Relaxed structures: P6/mmm LaCu2(0001) on P63/mmc Ti2AlN(0001)

4 cells of LaCu2(0001) on 9 of Ti2AlN(0001), with [2-1-10] along [11-20]; the film is strained by +4.2% and +4.2% in the plane and −6.1% along its normal. The learned potential PET-MAD placed the film on the substrate, for up to three pairs of terminations. DFT then relaxed up to 6 Å on each side of the interface, with the rest of the substrate held and the rest of the film rigid, and the same atoms of each slab alone.

The interface (18 Al, 24 Cu, 12 La, 18 N and 36 Ti atoms), relaxed in r2SCAN+rVV10:
108
Lattice="8.9254 0 0 -4.4627 7.7296 0 0 0 35.84" pbc="T T F"
Al 0.001 1.715 7.101
Al 2.976 1.715 7.101
Al 5.951 1.715 7.101
Al -1.486 4.291 7.101
Al 1.489 4.291 7.101
Al 4.464 4.291 7.101
Al -2.974 6.868 7.101
Al 0.001 6.868 7.101
Al 2.976 6.868 7.101
Ti 1.487 0.858 9.329
Ti 4.462 0.858 9.329
Ti 7.438 0.858 9.329
Ti 0 3.434 9.329
Ti 2.975 3.434 9.329
Ti 5.95 3.434 9.329
Ti -1.488 6.011 9.329
Ti 1.487 6.011 9.329
Ti 4.462 6.011 9.329
N -0.001 0.001 10.5
N 2.974 0.001 10.5
N 5.949 0.001 10.5
N -1.489 2.577 10.5
N 1.486 2.577 10.5
N 4.462 2.577 10.5
N -2.976 5.154 10.5
N -0.001 5.154 10.5
N 2.974 5.154 10.5
Ti -0.001 1.718 11.661
Ti 2.974 1.718 11.661
Ti 5.949 1.718 11.661
Ti -1.489 4.294 11.661
Ti 1.487 4.294 11.661
Ti 4.462 4.294 11.661
Ti -2.976 6.871 11.661
Ti -0.001 6.871 11.661
Ti 2.974 6.871 11.661
Al 1.488 0.859 13.867
Al 4.463 0.859 13.867
Al 7.438 0.859 13.867
Al 0 3.435 13.867
Al 2.975 3.435 13.867
Al 5.95 3.435 13.867
Al -1.488 6.012 13.867
Al 1.488 6.012 13.867
Al 4.463 6.012 13.867
Ti 0.004 1.715 16.097
Ti 2.978 1.716 16.097
Ti 5.954 1.743 16.086
Ti -1.496 4.299 16.12
Ti 1.492 4.292 16.097
Ti 4.475 4.3 16.122
Ti -2.974 6.857 16.122
Ti -0.02 6.855 16.086
Ti 3.001 6.855 16.089
N 1.489 7.728 17.174
N -1.489 2.588 17.271
N 1.492 2.574 17.256
N 4.465 2.587 17.27
N -0.011 5.149 17.271
N 2.986 5.147 17.273
N -2.973 5.152 17.315
N -4.453 7.723 17.273
N -1.495 7.722 17.27
Ti 4.477 0.85 18.34
Ti 7.424 0.853 18.343
Ti 1.486 6.026 18.343
Ti 1.49 0.876 18.418
Ti 0.018 3.425 18.406
Ti 2.962 3.425 18.418
Ti 5.947 3.43 18.489
Ti -1.484 6.018 18.489
Ti 4.459 6.014 18.488
Cu 5.941 0.005 20.267
Cu -0.477 1.45 20.42
Cu 3.484 1.426 20.436
Cu 1.483 4.846 20.422
Cu -0.899 3.957 20.573
Cu 3.882 3.96 20.596
Cu -2.968 5.151 20.586
Cu -2.974 7.544 20.597
La 5.97 2.42 21.924
La -0.597 6.507 21.925
La 3.579 6.525 21.908
La 1.499 2.572 22.026
Cu -2.974 5.155 23.388
Cu 3.766 3.882 23.542
Cu -2.964 7.685 23.542
Cu -0.762 3.878 23.594
Cu -0.736 1.295 23.747
Cu 3.704 1.3 23.724
Cu 1.488 5.148 23.747
Cu 1.5 7.726 23.862
La 1.488 2.58 25.523
La 5.951 2.58 25.523
La -0.743 6.445 25.523
La 3.719 6.445 25.523
Cu 1.501 0.008 27.357
Cu 5.964 0.008 27.357
Cu -0.735 1.295 27.355
Cu 3.728 1.295 27.355
Cu -0.73 3.873 27.357
Cu 3.732 3.873 27.357
Cu -2.966 5.16 27.355
Cu 1.497 5.16 27.355
La 1.499 2.585 28.895
La 5.961 2.585 28.895
La -0.733 6.45 28.895
La 3.73 6.45 28.895

The strained slab of P6/mmm LaCu2(0001) alone (24 Cu and 12 La atoms), relaxed in r2SCAN+rVV10:
36
Lattice="8.9254 0 0 -4.4627 7.7296 0 0 0 21.6" pbc="T T F"
Cu 1.504 0.01 6.485
Cu 5.966 0.01 6.485
Cu -0.715 1.291 6.485
Cu 3.748 1.291 6.485
Cu -0.728 3.875 6.485
Cu 3.735 3.875 6.485
Cu -2.946 5.156 6.485
Cu 1.516 5.156 6.485
La 1.51 2.583 8.063
La 5.973 2.583 8.063
La -0.721 6.447 8.063
La 3.741 6.447 8.063
Cu -0.733 1.299 9.908
Cu 3.73 1.299 9.908
Cu -0.712 3.863 9.907
Cu 3.751 3.863 9.907
Cu -2.964 5.164 9.908
Cu 1.498 5.164 9.908
Cu -2.943 7.728 9.907
Cu 1.52 7.728 9.907
La 1.507 2.58 11.692
La 5.969 2.58 11.692
La -0.725 6.445 11.692
La 3.738 6.445 11.692
Cu 1.52 0.008 13.526
Cu 5.982 0.008 13.526
Cu -0.716 1.294 13.524
Cu 3.747 1.294 13.524
Cu -0.712 3.872 13.526
Cu 3.751 3.872 13.526
Cu -2.947 5.159 13.524
Cu 1.516 5.159 13.524
La 1.517 2.584 15.064
La 5.98 2.584 15.064
La -0.714 6.449 15.064
La 3.749 6.449 15.064

The interface (18 Al, 24 Cu, 12 La, 18 N and 36 Ti atoms), relaxed in r2SCAN+rVV10:
108
Lattice="8.9254 0 0 -4.4627 7.7296 0 0 0 34.56" pbc="T T F"
Ti 0.001 1.714 6.54
Ti 2.976 1.714 6.54
Ti 5.951 1.714 6.54
Ti -1.487 4.29 6.54
Ti 1.488 4.29 6.54
Ti 4.464 4.29 6.54
Ti -2.974 6.867 6.54
Ti 0.001 6.867 6.54
Ti 2.976 6.867 6.54
N 0 0.001 7.697
N 2.975 0.001 7.697
N 5.95 0.001 7.697
N -1.488 2.577 7.697
N 1.488 2.577 7.697
N 4.463 2.577 7.697
N -2.975 5.154 7.697
N 0 5.154 7.697
N 2.975 5.154 7.697
Ti 1.489 0.857 8.851
Ti 4.464 0.857 8.851
Ti 7.439 0.857 8.851
Ti 0.001 3.434 8.851
Ti 2.976 3.434 8.851
Ti 5.952 3.434 8.851
Ti -1.486 6.01 8.851
Ti 1.489 6.01 8.851
Ti 4.464 6.01 8.851
Al 0 1.718 11.071
Al 2.975 1.718 11.071
Al 5.95 1.718 11.071
Al -1.488 4.294 11.071
Al 1.488 4.294 11.071
Al 4.463 4.294 11.071
Al -2.975 6.871 11.071
Al 0 6.871 11.071
Al 2.975 6.871 11.071
Ti 1.48 0.857 13.291
Ti 4.465 0.853 13.291
Ti 7.439 0.862 13.297
Ti -0.005 3.43 13.292
Ti 2.972 3.434 13.293
Ti 5.947 3.433 13.291
Ti -1.49 6.012 13.277
Ti 1.485 6.017 13.292
Ti 4.455 6.01 13.289
N 5.928 5.14 14.448
N -1.483 7.727 14.45
N 0.008 0 14.474
N -1.482 2.58 14.475
N 1.483 2.572 14.459
N 4.467 2.567 14.461
N -0.001 5.159 14.452
N 2.971 5.152 14.467
N 1.488 7.726 14.472
Ti 2.981 1.706 15.61
Ti 5.968 1.71 15.628
Ti -1.501 4.318 15.604
Ti 1.476 4.298 15.609
Ti 4.436 4.269 15.643
Ti -2.951 6.841 15.605
Ti -0.002 6.871 15.642
Ti 2.98 6.878 15.63
Ti 0.011 1.72 15.664
Al 1.608 0.697 17.747
Al 4.546 5.99 17.737
Al 4.465 0.94 17.837
Al 5.999 3.491 17.76
Al -0.104 3.614 17.767
Al 1.543 5.98 17.825
Al 2.546 3.207 17.931
Al 7.436 0.814 18.029
Al -1.436 6.041 18.048
Cu 4.191 4.118 19.279
Cu 0.492 1.99 19.387
Cu 5.623 2.114 19.729
Cu 3.161 6.371 19.659
Cu -3.394 7.149 19.725
Cu -1.437 3.753 19.804
Cu 0.929 7.397 19.799
Cu -1.145 6.174 20.541
La 3.039 1.307 21.058
La 1.208 4.544 21.054
La 7.757 0.966 21.449
La 5.333 4.857 21.596
Cu 0.805 7.355 22.455
Cu 5.388 2.182 22.984
Cu -1.256 3.615 22.962
Cu -1.293 6.177 22.99
Cu 3.074 6.159 23.122
Cu 0.956 2.296 23.24
Cu -3.494 7.47 23.152
Cu 3.142 3.559 23.288
La 3.122 1.015 24.916
La 7.584 1.015 24.916
La 0.89 4.88 24.916
La 5.353 4.88 24.916
Cu -1.332 3.594 26.748
Cu 3.13 3.594 26.748
Cu -3.564 7.458 26.748
Cu 0.899 7.458 26.748
Cu 0.903 2.307 26.75
Cu 5.366 2.307 26.75
Cu -1.328 6.172 26.75
Cu 3.135 6.172 26.75
La 3.132 1.019 28.288
La 7.595 1.019 28.288
La 0.901 4.884 28.288
La 5.364 4.884 28.288
